Relaxed structures from a DFT study of the Frank partial of vacancy type in SiC (P63mc)

They can include metastable forms and reference structures, such as a clean host or a free molecule. Learned potentials proposed many of the starting structures, and made any amorphous part.

A clean dipole's atoms and cell (178 C and 178 Si atoms), relaxed in r2SCAN:
356
Lattice="16.2124 -18.6418 0.073 16.0581 18.6418 -0.033 0 0 6.1553" pbc="T T T"
C 11.213 -6.163 0.033
Si 9.403 3.293 0.024
C 25.437 4.928 0.047
C 9.377 5.234 0.029
Si 7.58 5.706 0.033
C 7.59 7.634 0.023
C 12.954 8.153 -0.002
Si 9.347 8.444 0.02
C 9.38 10.361 0.02
C 14.736 10.733 0.008
C 20.15 10.677 0.013
Si 11.143 11.158 0.016
Si 21.963 11.189 0.023
Si 16.535 11.381 0.011
C 16.532 13.275 0.026
Si 14.729 13.868 0.027
Si 20.168 13.852 0.034
C 14.72 15.77 0.04
C 16.63 -16.429 0.132
Si 14.818 -15.805 0.13
C 14.807 -13.904 0.106
C 20.243 -13.827 0.111
Si 13.007 -13.24 0.098
Si 18.442 -13.249 0.104
C 13.007 -11.329 0.077
C 18.449 -11.349 0.084
Si 14.822 -10.761 0.076
Si 20.233 -10.648 0.088
Si 9.44 -10.414 0.061
C 14.825 -8.883 0.057
C 20.255 -8.753 0.076
C 9.435 -8.506 0.06
Si 16.627 -8.292 0.057
Si 11.237 -8.048 0.053
Si 22.027 -7.973 0.094
C 22.044 -6.059 0.104
Si 20.208 -5.66 0.052
C 27.374 -5.566 0.1
C 5.897 -5.518 0.069
Si 9.46 -5.297 0.054
Si 25.578 -5.064 0.105
C 9.425 -3.388 0.052
C 25.569 -3.128 0.125
C 4.101 -2.874 0.083
Si 7.729 -2.352 0.098
Si 29.127 -2.276 0.122
Si 2.291 -2.22 0.077
C 29.108 -0.355 0.141
C 2.251 -0.312 0.086
Si 0.447 0.309 0.079
Si 5.84 0.345 0.124
C 27.234 2.22 0.106
C 5.857 2.308 0.064
Si 4.049 2.898 0.058
Si 25.433 2.939 0.084
Si 23.768 -2.655 0.178
C 7.616 -0.296 0.194
Si 27.317 0.278 0.173
C 23.869 -0.705 0.348
Si 22.27 -0.159 1.129
C 12.435 0.865 1.299
C 20.865 -1.31 1.432
C 17.393 0.932 1.408
Si 14.087 1.516 1.389
Si 19.078 1.565 1.388
C 17.499 -3.977 1.532
C 12.117 -3.791 1.543
Si 15.719 -3.385 1.525
C 15.74 -1.54 1.481
Si 12.461 -0.922 1.496
Si 17.435 -0.909 1.459
C 13.96 3.349 1.46
C 19.203 3.384 1.463
Si 22.831 3.474 1.511
Si 12.118 3.726 1.461
Si 17.448 4.003 1.466
C 22.826 5.374 1.527
C 12.082 5.592 1.511
C 17.452 5.844 1.496
Si 21.058 6.23 1.51
Si 15.656 6.431 1.502
C 21.032 8.108 1.528
C 15.655 8.293 1.527
Si 22.837 8.549 1.545
Si 12.028 8.688 1.542
Si 17.449 8.892 1.527
C 17.445 10.766 1.547
Si 13.825 11.318 1.55
C 12.086 -13.857 1.639
C 17.531 -13.894 1.647
Si 15.727 -13.279 1.641
C 15.732 -11.383 1.62
C 10.296 -11.17 1.605
C 21.139 -11.224 1.629
Si 17.536 -10.76 1.62
Si 12.113 -10.656 1.61
Si 22.899 -10.445 1.634
C 17.545 -8.884 1.602
C 12.114 -8.761 1.596
C 22.932 -8.531 1.633
Si 13.92 -8.239 1.591
Si 19.332 -8.197 1.609
Si 8.576 -7.75 1.597
Si 24.693 -7.717 1.633
C 13.91 -6.369 1.567
C 19.333 -6.321 1.592
C 8.555 -5.836 1.595
Si 17.515 -5.822 1.57
C 24.718 -5.79 1.641
Si 12.13 -5.644 1.567
Si 6.823 -4.932 1.61
Si 21.05 -3.128 1.553
C 6.811 -2.96 1.631
Si 10.365 -2.923 1.583
Si 5.011 -2.241 1.626
Si 3.155 0.328 1.627
C 3.142 2.243 1.6
C 29.959 2.206 1.641
C 24.498 2.326 1.628
C 8.543 2.504 1.589
Si 28.15 2.862 1.638
Si 6.738 3.032 1.593
C 6.715 4.969 1.576
Si 4.919 5.503 1.573
Si 26.36 5.527 1.587
Si 10.248 5.976 1.556
C 10.259 7.895 1.558
C 22.826 10.452 1.56
C 12.045 10.586 1.552
Si 19.254 11.343 1.554
C 13.831 13.22 1.563
C 19.248 13.246 1.57
Si 12.032 13.771 1.569
Si 17.446 13.893 1.568
C 17.438 15.792 1.58
Si 15.627 16.411 1.58
Si 17.544 -15.793 1.667
Si 22.914 -5.339 1.653
C 22.896 -3.407 1.686
C 28.233 -2.948 1.659
Si 26.431 -2.389 1.674
C 10.672 -1.15 1.748
C 26.445 -0.41 1.736
C 4.947 -0.306 1.655
C 31.811 -0.327 1.661
Si 30.007 0.293 1.67
Si 8.429 0.505 1.746
Si 24.66 0.16 1.825
C 10.13 0.048 2.114
Si 11.467 1.233 2.812
Si 21.597 1.35 2.776
C 14.909 0.915 2.936
C 19.838 0.959 2.912
C 13.239 -1.53 3.04
C 18.264 -1.514 2.999
Si 14.932 -0.922 3.017
Si 19.939 -0.847 2.97
Si 16.59 1.55 2.951
C 11.248 3.06 2.993
C 21.854 3.117 3.034
C 16.589 3.401 2.999
Si 20.106 3.89 3.011
Si 14.808 3.966 3.003
C 20.14 5.724 3.042
C 14.778 5.809 3.037
Si 18.355 6.414 3.04
Si 9.44 -10.414 3.138
C 14.825 -8.883 3.135
C 9.435 -8.506 3.138
Si 16.627 -8.292 3.135
Si 11.237 -8.048 3.13
C 16.625 -6.43 3.111
C 11.213 -6.163 3.111
Si 14.832 -5.824 3.102
Si 20.208 -5.66 3.13
C 5.897 -5.518 3.146
Si 9.46 -5.297 3.131
C 14.839 -3.987 3.071
C 20.182 -3.803 3.092
C 9.425 -3.388 3.13
Si 13.078 -3.328 3.073
Si 18.356 -3.348 3.066
C 5.857 2.308 3.142
Si 4.049 2.898 3.135
Si 9.403 3.293 3.101
C 25.437 4.928 3.125
C 9.377 5.234 3.107
Si 7.58 5.706 3.111
Si 23.725 5.894 3.076
Si 12.953 6.272 3.052
C 7.59 7.634 3.101
C 23.688 7.806 3.083
C 12.954 8.153 3.076
C 18.351 8.277 3.062
Si 9.347 8.444 3.097
Si 20.157 8.788 3.07
Si 14.734 8.855 3.07
C 9.38 10.361 3.098
C 14.736 10.733 3.086
C 20.15 10.677 3.09
Si 11.143 11.158 3.094
Si 21.963 11.189 3.1
Si 16.535 11.381 3.088
C 16.532 13.275 3.103
Si 14.729 13.868 3.105
Si 20.168 13.852 3.112
C 14.72 15.77 3.118
C 16.63 -16.429 3.21
Si 14.818 -15.805 3.207
C 14.807 -13.904 3.183
C 20.243 -13.827 3.188
Si 13.007 -13.24 3.175
Si 18.442 -13.249 3.182
C 13.007 -11.329 3.154
C 18.449 -11.349 3.162
Si 14.822 -10.761 3.154
Si 20.233 -10.648 3.165
C 20.255 -8.753 3.153
Si 22.027 -7.973 3.171
C 22.044 -6.059 3.181
C 27.374 -5.566 3.178
Si 25.578 -5.064 3.182
C 25.569 -3.128 3.202
C 4.101 -2.874 3.16
Si 7.729 -2.352 3.176
Si 29.127 -2.276 3.2
Si 2.291 -2.22 3.155
C 29.108 -0.355 3.218
C 2.251 -0.312 3.164
Si 0.447 0.309 3.157
Si 5.84 0.345 3.202
C 27.234 2.22 3.183
Si 25.433 2.939 3.162
Si 23.768 -2.655 3.255
C 7.616 -0.296 3.271
Si 27.317 0.278 3.251
C 23.869 -0.705 3.426
Si 22.27 -0.159 4.207
C 12.435 0.865 4.376
C 20.865 -1.31 4.509
Si 17.435 -0.909 4.536
C 17.393 0.932 4.486
Si 14.087 1.516 4.467
Si 19.078 1.565 4.465
C 13.96 3.349 4.538
C 19.203 3.384 4.541
Si 12.118 3.726 4.539
Si 17.448 4.003 4.543
C 13.91 -6.369 4.644
Si 17.515 -5.822 4.647
Si 12.13 -5.644 4.645
C 17.499 -3.977 4.61
C 12.117 -3.791 4.621
Si 15.719 -3.385 4.603
Si 21.05 -3.128 4.63
C 15.74 -1.54 4.559
Si 12.461 -0.922 4.573
Si 22.831 3.474 4.589
C 22.826 5.374 4.605
C 12.082 5.592 4.588
C 17.452 5.844 4.574
Si 10.248 5.976 4.634
Si 21.058 6.23 4.588
Si 15.656 6.431 4.58
C 10.259 7.895 4.635
C 21.032 8.108 4.606
C 15.655 8.293 4.604
Si 22.837 8.549 4.622
Si 12.028 8.688 4.62
Si 17.449 8.892 4.605
C 22.826 10.452 4.638
C 12.045 10.586 4.63
C 17.445 10.766 4.624
Si 13.825 11.318 4.628
Si 19.254 11.343 4.632
C 13.831 13.22 4.641
C 19.248 13.246 4.648
Si 12.032 13.77 4.647
Si 17.446 13.893 4.645
Si 17.544 -15.793 4.745
C 12.086 -13.857 4.717
C 17.531 -13.894 4.725
Si 15.727 -13.279 4.719
C 15.732 -11.383 4.697
C 10.296 -11.17 4.683
C 21.139 -11.224 4.707
Si 17.536 -10.76 4.697
Si 12.113 -10.656 4.688
Si 22.899 -10.445 4.712
C 17.545 -8.884 4.68
C 12.114 -8.761 4.674
C 22.932 -8.531 4.71
Si 13.92 -8.239 4.668
Si 19.332 -8.197 4.687
Si 8.576 -7.75 4.675
Si 24.693 -7.717 4.711
C 19.333 -6.321 4.67
C 8.555 -5.836 4.673
C 24.718 -5.79 4.718
Si 22.914 -5.339 4.731
Si 6.823 -4.932 4.687
C 6.811 -2.96 4.708
Si 10.365 -2.923 4.66
C 28.233 -2.948 4.737
Si 5.011 -2.241 4.704
C 4.947 -0.306 4.732
C 31.811 -0.327 4.738
Si 3.155 0.328 4.705
Si 30.007 0.293 4.747
C 3.142 2.243 4.678
C 29.959 2.206 4.718
C 24.498 2.326 4.705
C 8.543 2.504 4.667
Si 28.15 2.862 4.716
Si 6.738 3.032 4.671
C 6.715 4.969 4.654
Si 4.919 5.503 4.65
Si 26.36 5.527 4.665
C 17.438 15.792 4.658
Si 15.627 16.411 4.658
C 22.896 -3.407 4.764
Si 26.431 -2.389 4.752
C 10.672 -1.15 4.826
C 26.445 -0.41 4.814
Si 8.429 0.505 4.824
Si 24.66 0.159 4.903
C 10.13 0.048 5.191
Si 11.467 1.233 5.89
Si 21.597 1.35 5.854
Si 19.939 -0.848 6.048
C 14.909 0.915 6.014
C 19.838 0.959 5.99
Si 16.59 1.55 6.028
C 14.839 -3.987 6.149
Si 18.356 -3.348 6.143
C 13.239 -1.53 6.118
C 18.264 -1.514 6.077
Si 14.932 -0.922 6.094
C 11.248 3.06 6.07
C 21.854 3.118 6.111
C 16.589 3.401 6.077
Si 20.106 3.89 6.089
Si 14.808 3.966 6.08
C 20.14 5.724 6.12
C 14.778 5.809 6.114
Si 12.953 6.272 6.13
Si 18.355 6.414 6.118
C 18.351 8.277 6.14
Si 20.157 8.788 6.148
Si 14.734 8.855 6.147
C 16.625 -6.43 6.189
Si 14.832 -5.824 6.18
C 20.182 -3.803 6.169
Si 13.078 -3.328 6.151
Si 23.725 5.894 6.154
C 23.688 7.806 6.161

A clean dipole's atoms and cell (180 C and 180 Si atoms, net moment 2 μB), relaxed in r2SCAN:
360
Lattice="16.1897 -19.0138 0 15.7956 19.0138 -0.0001 0 0 6.1553" pbc="T T T"
C 7.537 2.888 0.002
Si 7.624 1 0.352
C 24.349 -1.008 0.845
Si 24.454 -2.864 1.449
Si 22.548 -0.821 1.449
C 15.669 -16.772 1.535
Si 17.483 -16.112 1.534
C 17.463 -14.187 1.534
C 12.052 -14.121 1.533
Si 13.855 -13.547 1.533
Si 19.241 -13.472 1.534
C 13.862 -11.62 1.533
C 19.229 -11.542 1.534
Si 17.428 -10.983 1.534
Si 12.106 -10.88 1.533
Si 22.752 -10.586 1.534
C 17.413 -9.082 1.534
C 12.079 -8.99 1.533
C 22.751 -8.701 1.534
Si 15.635 -8.471 1.534
Si 10.324 -8.232 1.533
Si 20.949 -8.243 1.533
C 15.635 -6.577 1.534
C 10.326 -6.371 1.533
C 20.955 -6.359 1.532
Si 12.128 -5.885 1.533
Si 17.396 -5.928 1.534
C 4.971 -5.642 1.534
Si 22.717 -5.602 1.526
Si 6.77 -5.219 1.534
C 17.397 -4.053 1.536
C 12.165 -4.031 1.533
C 22.718 -3.735 1.516
Si 13.924 -3.437 1.533
Si 19.139 -3.384 1.537
C 6.825 -3.263 1.534
Si 8.698 -3.215 1.533
C 27.975 -3.004 1.543
Si 29.755 -2.275 1.538
Si 3.271 -2.245 1.533
C 13.939 -1.566 1.532
C 8.945 -1.469 1.534
C 19.091 -1.521 1.548
Si 12.205 -0.941 1.532
Si 17.334 -0.924 1.543
C 3.246 -0.297 1.533
C 29.678 -0.341 1.54
Si 25.874 0.159 1.497
Si 31.507 0.318 1.538
Si 5.063 0.388 1.533
C 12.082 0.905 1.533
C 17.23 0.944 1.535
C 22.33 0.957 1.545
Si 10.31 1.459 1.533
Si 15.487 1.571 1.534
Si 20.602 1.575 1.544
C 4.947 2.396 1.533
C 25.918 2.406 1.516
Si 27.782 2.924 1.526
C 10.226 3.289 1.533
Si 6.617 3.396 1.533
C 15.449 3.448 1.534
C 20.65 3.409 1.537
Si 11.957 3.976 1.533
Si 17.193 4.081 1.533
C 6.609 5.292 1.533
C 22.507 5.686 1.539
C 11.936 5.834 1.533
C 17.209 5.955 1.534
Si 24.353 5.979 1.537
Si 8.354 6.127 1.533
Si 13.69 6.537 1.533
Si 18.984 6.544 1.533
C 24.337 7.877 1.534
C 8.375 8.013 1.532
C 13.701 8.424 1.534
C 18.998 8.425 1.533
Si 22.582 8.724 1.533
Si 11.907 8.942 1.533
Si 17.236 9.105 1.533
C 22.543 10.615 1.533
C 11.906 10.838 1.534
C 17.234 11.006 1.533
Si 10.101 11.308 1.544
Si 20.789 11.448 1.533
Si 15.449 11.646 1.533
C 15.441 13.567 1.532
Si 11.826 14.06 1.539
Si 17.233 14.212 1.533
C 17.242 16.137 1.533
C 26.285 -5.802 1.552
Si 22.451 3.856 1.568
Si 7.624 1 2.715
Si 14.734 -16.138 3.072
C 14.752 -14.211 3.072
C 20.163 -14.069 3.073
Si 16.547 -13.562 3.072
C 16.542 -11.639 3.072
C 11.206 -11.438 3.072
C 21.896 -11.297 3.075
Si 14.758 -11.004 3.072
Si 20.09 -10.835 3.073
Si 9.451 -10.623 3.072
C 14.745 -9.102 3.072
C 20.078 -8.939 3.072
C 9.399 -8.735 3.072
Si 12.983 -8.413 3.072
Si 18.288 -8.409 3.072
Si 23.621 -7.991 3.072
Si 7.644 -7.879 3.072
C 12.988 -6.532 3.072
C 18.289 -6.518 3.072
C 23.623 -6.103 3.072
C 7.619 -5.975 3.072
Si 14.763 -5.949 3.072
Si 20.047 -5.818 3.072
Si 9.475 -5.705 3.071
Si 25.347 -5.239 3.072
C 14.778 -4.074 3.073
C 20.049 -3.954 3.072
C 9.53 -3.887 3.071
Si 11.318 -3.389 3.072
Si 16.523 -3.434 3.072
Si 21.807 -3.259 3.072
C 25.305 -3.266 3.072
C 4.191 -2.921 3.072
Si 6.049 -2.392 3.073
Si 27.024 -2.398 3.072
C 16.497 -1.558 3.073
C 11.392 -1.549 3.07
C 21.803 -1.424 3.072
Si 9.658 -0.913 3.074
Si 14.757 -0.937 3.073
Si 19.965 -0.901 3.072
C 26.835 -0.434 3.072
C 0.476 -0.313 3.073
C 6.053 -0.234 3.079
Si 2.302 0.345 3.076
Si 28.7 0.29 3.072
C 9.466 0.857 3.072
C 14.657 0.931 3.074
C 19.797 0.941 3.072
Si 23.338 1.327 3.072
Si 12.903 1.54 3.076
Si 18.058 1.576 3.072
C 28.688 2.243 3.072
C 2.227 2.278 3.073
C 7.536 2.888 3.065
Si 4.014 2.994 3.075
C 23.301 3.183 3.072
Si 25.145 3.265 3.072
C 12.844 3.402 3.073
C 18.048 3.449 3.072
Si 9.28 3.741 3.071
Si 19.801 4.04 3.072
Si 14.582 4.061 3.073
C 25.214 5.219 3.072
C 9.26 5.61 3.071
Si 27.006 5.654 3.072
Si 5.705 5.809 3.077
C 14.577 5.935 3.072
C 19.844 5.892 3.072
Si 11.024 6.376 3.072
Si 21.65 6.366 3.072
Si 16.337 6.59 3.072
C 21.655 8.231 3.072
C 11.041 8.259 3.072
C 16.35 8.483 3.072
Si 9.234 8.705 3.073
Si 19.905 8.99 3.072
Si 14.571 9.084 3.072
C 9.236 10.587 3.072
C 19.892 10.883 3.072
C 14.568 10.984 3.072
Si 12.769 11.544 3.072
Si 18.13 11.627 3.072
C 12.756 13.472 3.072
C 18.129 13.555 3.072
Si 19.931 14.123 3.072
Si 14.528 14.189 3.072
C 14.504 16.114 3.072
Si 16.312 16.777 3.073
C 15.668 -16.772 4.61
Si 17.482 -16.112 4.61
C 17.462 -14.187 4.611
C 12.052 -14.121 4.611
Si 13.855 -13.547 4.611
Si 19.24 -13.471 4.611
C 13.862 -11.62 4.611
C 19.227 -11.542 4.611
Si 17.427 -10.983 4.611
Si 12.106 -10.88 4.611
Si 22.753 -10.584 4.611
C 17.413 -9.082 4.61
C 12.079 -8.99 4.611
C 22.752 -8.7 4.61
Si 15.635 -8.471 4.611
Si 10.324 -8.231 4.611
Si 20.949 -8.243 4.611
C 15.636 -6.578 4.61
C 10.325 -6.37 4.611
C 20.955 -6.359 4.613
Si 12.127 -5.885 4.611
Si 17.396 -5.928 4.61
C 26.285 -5.801 4.592
C 4.97 -5.642 4.611
Si 22.717 -5.602 4.619
Si 6.769 -5.22 4.611
C 17.397 -4.053 4.609
C 12.164 -4.03 4.611
C 22.718 -3.735 4.629
Si 13.922 -3.436 4.611
Si 19.14 -3.385 4.607
C 6.825 -3.265 4.611
Si 8.697 -3.22 4.611
C 27.975 -3.004 4.602
Si 29.754 -2.275 4.607
Si 3.274 -2.24 4.612
C 13.934 -1.564 4.613
C 8.967 -1.483 4.611
C 19.092 -1.521 4.596
Si 12.197 -0.937 4.612
Si 17.335 -0.924 4.602
C 3.259 -0.293 4.612
C 29.677 -0.341 4.604
Si 25.874 0.159 4.647
Si 31.505 0.318 4.606
Si 5.1 0.399 4.612
C 12.056 0.909 4.611
C 17.233 0.944 4.61
C 22.33 0.957 4.599
Si 10.266 1.468 4.611
Si 15.491 1.571 4.61
Si 20.602 1.575 4.601
C 4.951 2.391 4.611
C 25.918 2.406 4.629
Si 27.782 2.924 4.618
Si 6.635 3.342 4.611
C 10.218 3.296 4.611
C 15.45 3.448 4.611
C 20.65 3.409 4.608
Si 22.451 3.856 4.577
Si 11.953 3.975 4.611
Si 17.193 4.081 4.611
C 6.617 5.264 4.611
C 22.507 5.686 4.606
C 11.935 5.834 4.611
C 17.209 5.955 4.611
Si 24.353 5.979 4.608
Si 8.354 6.12 4.612
Si 13.69 6.537 4.611
Si 18.984 6.544 4.611
C 24.337 7.877 4.611
C 8.374 8.009 4.612
C 13.701 8.424 4.611
C 18.998 8.425 4.611
Si 22.582 8.724 4.611
Si 11.907 8.942 4.611
Si 17.236 9.105 4.611
C 22.543 10.615 4.611
C 11.906 10.838 4.61
C 17.235 11.006 4.611
Si 10.101 11.308 4.601
Si 20.789 11.448 4.611
Si 15.449 11.647 4.611
C 15.442 13.568 4.612
Si 11.826 14.061 4.606
Si 17.234 14.213 4.612
C 17.243 16.139 4.612
Si 24.454 -2.864 4.696
Si 22.548 -0.821 4.696
C 24.349 -1.008 5.299
C 20.163 -14.069 6.149
C 16.544 -11.637 6.15
C 11.204 -11.439 6.15
C 21.896 -11.296 6.148
Si 14.759 -11.004 6.15
Si 20.09 -10.835 6.149
Si 9.449 -10.624 6.15
C 14.746 -9.102 6.15
C 20.077 -8.939 6.15
C 9.399 -8.736 6.15
Si 12.983 -8.412 6.15
Si 18.285 -8.412 6.15
C 12.989 -6.532 6.15
C 18.281 -6.525 6.15
Si 14.765 -5.948 6.15
Si 20.035 -5.829 6.15
Si 25.387 -5.313 6.15
C 14.782 -4.073 6.149
C 20.015 -3.974 6.15
C 25.41 -3.46 6.15
Si 16.53 -3.434 6.15
Si 21.743 -3.268 6.15
Si 6.05 -2.392 6.149
Si 27.056 -2.418 6.15
C 16.515 -1.556 6.149
Si 9.656 -0.913 6.148
Si 14.766 -0.937 6.149
C 0.467 -0.313 6.149
C 6.053 -0.234 6.143
Si 2.299 0.344 6.146
Si 28.739 0.297 6.15
C 14.66 0.93 6.148
Si 12.905 1.54 6.146
Si 22.938 1.535 6.15
C 2.225 2.278 6.149
C 28.711 2.251 6.15
Si 4.013 2.994 6.147
C 23.28 3.249 6.15
Si 25.154 3.283 6.15
C 12.845 3.402 6.149
Si 14.582 4.061 6.15
C 25.206 5.221 6.15
Si 27.003 5.654 6.15
Si 5.705 5.809 6.145
C 14.577 5.935 6.15
C 19.845 5.89 6.15
Si 21.653 6.357 6.15
Si 16.337 6.59 6.15
C 21.657 8.225 6.15
C 11.043 8.259 6.15
C 16.349 8.483 6.15
Si 9.237 8.709 6.15
Si 19.906 8.988 6.15
Si 14.57 9.084 6.15
C 9.244 10.596 6.15
C 19.893 10.882 6.15
C 14.565 10.986 6.15
Si 12.765 11.545 6.15
Si 18.131 11.626 6.15
C 12.746 13.475 6.15
C 18.13 13.555 6.15
Si 19.931 14.123 6.15
Si 14.524 14.19 6.15
C 14.496 16.115 6.15
Si 16.307 16.777 6.15
Si 14.741 -16.133 6.15
C 14.755 -14.207 6.15
Si 16.549 -13.559 6.15
Si 23.622 -7.999 6.15
Si 7.644 -7.878 6.15
C 23.634 -6.122 6.15
C 7.619 -5.975 6.15
Si 9.474 -5.705 6.151
C 9.53 -3.887 6.151
Si 11.317 -3.389 6.15
C 4.192 -2.921 6.15
C 11.389 -1.55 6.152
C 21.612 -1.449 6.15
Si 19.882 -0.893 6.15
C 26.965 -0.395 6.15
C 9.466 0.857 6.15
C 19.785 0.957 6.15
Si 18.055 1.582 6.15
C 18.048 3.453 6.15
Si 9.28 3.74 6.151
Si 19.806 4.038 6.15
C 9.261 5.61 6.151
Si 11.024 6.376 6.15

The stacking fault alone (7 C and 7 Si atoms), relaxed in r2SCAN:
14
Lattice="2.6653 0 1.5388 0 17.6238 0 0 0 3.0777" pbc="T T T"
Si 1.333 2.828 1.539
C 1.333 4.716 1.539
Si 1.333 7.867 1.539
C 1.333 9.754 1.539
Si 1.333 12.906 1.539
C 1.333 14.793 1.539
Si 0.444 0.313 3.078
C 0.444 2.201 3.078
Si 2.221 5.348 3.078
C 2.221 7.242 3.078
Si 0.444 10.387 3.078
C 0.444 12.28 3.078
Si 2.221 15.421 3.078
C 2.221 17.309 3.078
